Relaxed crystal structures

CsCo2O4 (I-4), relaxed in r2SCAN+U:
{"group": "I-4", "cell": {"a": 5.875, "c": 7.91}, "sites": [["Co", "2a", 0, 0, 0], ["Co", "2c", 0, 0.5, 0.25], ["Cs", "2b", 0, 0, 0.5], ["O", "8g", 0.0457, 0.2577, 0.1223]]}

Cs7Co7O16 (P-43m), relaxed in r2SCAN+U:
{"group": "P-43m", "cell": {"a": 8.457}, "sites": [["Co", "3c", 0, 0.5, 0.5], ["Co", "4e", 0.2575, 0.2575, 0.2575], ["Cs", "3d", 0.5, 0, 0], ["Cs", "4e", 0.7124, 0.7124, 0.7124], ["O", "4e", 0.1418, 0.1418, 0.1418], ["O", "12i", 0.3805, 0.3805, 0.1333]]}

CsCoO2 (C2/c), relaxed in r2SCAN+U:
{"group": "C2/c", "cell": {"a": 9.028, "b": 8.025, "c": 12.989, "beta": 103.14}, "sites": [["Co", "4e", 0, 0.9159, 0.25], ["Co", "8f", 0.276, 0.2009, 0.4028], ["Cs", "4e", 0, 0.4813, 0.25], ["Cs", "8f", 0.8694, 0.1686, 0.4206], ["O", "8f", 0.1621, 0.042, 0.3235], ["O", "8f", 0.924, 0.8017, 0.3502], ["O", "8f", 0.1628, 0.3709, 0.4545]]}

RbCoO2 (P-1), relaxed in r2SCAN+U:
{"group": "P-1", "cell": {"a": 5.768, "b": 5.84, "c": 12.783, "alpha": 98.49, "beta": 79.46, "gamma": 102.57}, "sites": [["Co", "2i", 0.9252, 0.9669, 0.2562], ["Co", "2i", 0.9229, 0.5092, 0.4057], ["Co", "2i", 0.5003, 0.9572, 0.1025], ["Rb", "2i", 0.4964, 0.49, 0.2482], ["Rb", "2i", 0.3383, 0.0745, 0.4238], ["Rb", "2i", 0.0989, 0.3288, 0.0674], ["O", "2i", 0.8453, 0.2568, 0.3099], ["O", "2i", 0.2509, 1.0004, 0.205], ["O", "2i", 0.8764, 0.7812, 0.365], ["O", "2i", 0.7604, 0.8805, 0.1409], ["O", "2i", 0.2263, 0.5634, 0.4536], ["O", "2i", 0.5982, 0.2275, 0.0243]]}

RbCoO2 (C2/c), relaxed in r2SCAN+U:
{"group": "C2/c", "cell": {"a": 8.562, "b": 7.286, "c": 21.167, "beta": 98.07}, "sites": [["Rb", "4e", 0, 0.0442, 0.25], ["Rb", "8f", 0.1172, 0.4639, 0.9497], ["Rb", "8f", 0.2086, 0.2248, 0.6504], ["Co", "4e", 0, 0.5441, 0.25], ["Co", "8f", 0.0584, 0.0291, 0.4433], ["Co", "8f", 0.2177, 0.2996, 0.1512], ["O", "8f", 0.0378, 0.1687, 0.1218], ["O", "8f", 0.0713, 0.151, 0.5234], ["O", "8f", 0.0976, 0.3232, 0.8191], ["O", "8f", 0.1662, 0.4211, 0.2221], ["O", "8f", 0.2346, 0.0765, 0.9203]]}
